Relaxed crystal structures

GdInSe2 (R-3m), relaxed in r2SCAN+rVV10:
{"group": "R-3m", "cell": {"a": 4.146, "c": 23.003}, "sites": [["Gd", "3a", 0, 0, 0], ["In", "3b", 0, 0, 0.5], ["Se", "6c", 0, 0, 0.2628]]}

NaGdS2 (R-3m), relaxed in r2SCAN+rVV10:
{"group": "R-3m", "cell": {"a": 4.005, "c": 19.694}, "sites": [["Gd", "3a", 0, 0, 0], ["Na", "3b", 0, 0, 0.5], ["S", "6c", 0, 0, 0.2559]]}

NaGd3As2S2 (R-3m), relaxed in r2SCAN+rVV10:
{"group": "R-3m", "cell": {"a": 4.087, "c": 39.942}, "sites": [["Gd", "3a", 0, 0, 0], ["Gd", "6c", 0, 0, 0.2469], ["Na", "3b", 0, 0, 0.5], ["As", "6c", 0, 0, 0.3762], ["S", "6c", 0, 0, 0.1231]]}

NaGd3As2S2 (R-3m), relaxed in r2SCAN+rVV10:
{"group": "R-3m", "cell": {"a": 4.068, "c": 40.891}, "sites": [["Gd", "3a", 0, 0, 0], ["Gd", "6c", 0, 0, 0.0884], ["Na", "3b", 0, 0, 0.5], ["As", "6c", 0, 0, 0.3771], ["S", "6c", 0, 0, 0.2093]]}

NaGd4As3S2 (R-3m), relaxed in r2SCAN+rVV10:
{"group": "R-3m", "cell": {"a": 4.084, "c": 51.093}, "sites": [["As", "3a", 0, 0, 0], ["Gd", "6c", 0, 0, 0.2999], ["As", "6c", 0, 0, 0.4019], ["Gd", "6c", 0, 0, 0.2291], ["S", "6c", 0, 0, 0.1326], ["Na", "3b", 0, 0, 0.5]]}

NaGd3As2S2 (R-3m), relaxed in r2SCAN+rVV10:
{"group": "R-3m", "cell": {"a": 4.078, "c": 80.846}, "sites": [["Na", "3a", 0, 0, 0], ["Na", "3b", 0, 0, 0.5], ["Gd", "6c", 0, 0, 0.373], ["Gd", "6c", 0, 0, 0.2509], ["Gd", "6c", 0, 0, 0.2062], ["As", "6c", 0, 0, 0.0613], ["As", "6c", 0, 0, 0.4379], ["S", "6c", 0, 0, 0.3118], ["S", "6c", 0, 0, 0.1451]]}

GdAgS2 (R-3m), relaxed in r2SCAN+rVV10:
{"group": "R-3m", "cell": {"a": 4.045, "c": 18.093}, "sites": [["Gd", "3a", 0, 0, 0], ["Ag", "3b", 0, 0, 0.5], ["S", "6c", 0, 0, 0.2513]]}

NaGd4As3S2 (R-3m), relaxed in r2SCAN+rVV10:
{"group": "R-3m", "cell": {"a": 4.092, "c": 101.183}, "sites": [["Na", "3a", 0, 0, 0], ["Na", "3b", 0, 0, 0.5], ["Gd", "6c", 0, 0, 0.3017], ["Gd", "6c", 0, 0, 0.399], ["Gd", "6c", 0, 0, 0.0995], ["Gd", "6c", 0, 0, 0.1352], ["As", "6c", 0, 0, 0.0488], ["As", "6c", 0, 0, 0.2507], ["As", "6c", 0, 0, 0.4505], ["S", "6c", 0, 0, 0.3505], ["S", "6c", 0, 0, 0.1839]]}
